Relaxed structures: Pnma GeSe(001) on F-43m BN(110)

2 cells of GeSe(001) on 9 of BN(110), with [010] along [1-1-4]; the film is strained by +1.2% and −0.7% in the plane and −0.6% along its normal. The learned potential PET-MAD placed the film on the substrate, for up to three pairs of terminations. DFT then relaxed up to 6 Å on each side of the interface, with the rest of the substrate held and the rest of the film rigid, and the same atoms of each slab alone.

The strained slab of Pnma GeSe(001) alone (40 Ge and 40 Se atoms), relaxed in r2SCAN+rVV10:
80
Lattice="2.5531 7.2211 0 -10.2122 3.6106 0 0 0 38.4" pbc="T T F"
Ge -1.84 1.12 7.704
Ge -0.558 4.729 7.701
Se -9.955 3.989 8.953
Se -8.674 7.599 8.953
Se -2.121 3.253 9.088
Se -0.846 6.86 9.088
Ge -4.55 4.109 9.509
Ge -3.273 7.72 9.509
Ge 0.539 2.311 10.647
Ge 1.815 5.92 10.647
Se -4.931 2.212 11.186
Se -7.328 5.091 11.216
Se -3.653 5.823 11.185
Se -6.052 8.7 11.216
Ge -2.53 1.363 11.791
Ge -1.254 4.973 11.792
Ge -7.715 3.196 12.92
Ge -6.438 6.806 12.921
Se -2.201 3.276 13.471
Se -0.924 6.888 13.471
Se -10.052 4.019 13.569
Se -8.776 7.63 13.569
Ge -4.55 4.101 14.042
Ge -3.273 7.712 14.042
Ge 0.555 2.295 15.268
Ge 1.832 5.906 15.268
Se -4.944 2.214 15.74
Se -3.668 5.824 15.74
Se -7.308 5.09 15.846
Se -6.032 8.7 15.846
Ge -2.595 1.404 16.312
Ge -1.318 5.015 16.312
Ge -7.701 3.204 17.541
Ge -6.424 6.815 17.541
Se -2.203 3.287 18.01
Se -0.926 6.897 18.01
Se -10.052 4.019 18.113
Se -8.776 7.63 18.113
Ge -4.55 4.101 18.585
Ge -3.273 7.712 18.585
Ge 0.555 2.295 19.811
Ge 1.832 5.906 19.811
Se -4.944 2.214 20.283
Se -3.668 5.824 20.283
Se -7.308 5.09 20.389
Se -6.032 8.7 20.389
Ge -2.595 1.404 20.856
Ge -1.318 5.015 20.856
Ge -7.701 3.204 22.084
Ge -6.424 6.815 22.084
Se -2.203 3.287 22.553
Se -0.926 6.897 22.553
Se -10.052 4.019 22.656
Se -8.776 7.63 22.656
Ge -4.55 4.101 23.129
Ge -3.273 7.712 23.129
Ge 0.555 2.295 24.354
Ge 1.832 5.906 24.354
Se -4.944 2.214 24.826
Se -3.668 5.824 24.826
Se -7.308 5.09 24.933
Se -6.032 8.7 24.933
Ge -2.611 1.393 25.476
Ge -1.335 5.003 25.476
Ge -7.64 3.177 26.608
Ge -6.364 6.787 26.608
Se -2.223 3.285 27.163
Se -10.014 4.013 27.247
Se -0.947 6.895 27.163
Se -8.738 7.624 27.247
Ge -4.562 4.11 27.782
Ge -3.286 7.721 27.782
Ge 0.556 2.304 28.906
Ge 1.833 5.914 28.906
Se -7.245 5.063 29.382
Se -5.968 8.673 29.382
Se -4.841 2.178 29.454
Se -3.564 5.788 29.454
Ge -6.926 2.917 30.732
Ge -5.649 6.527 30.732
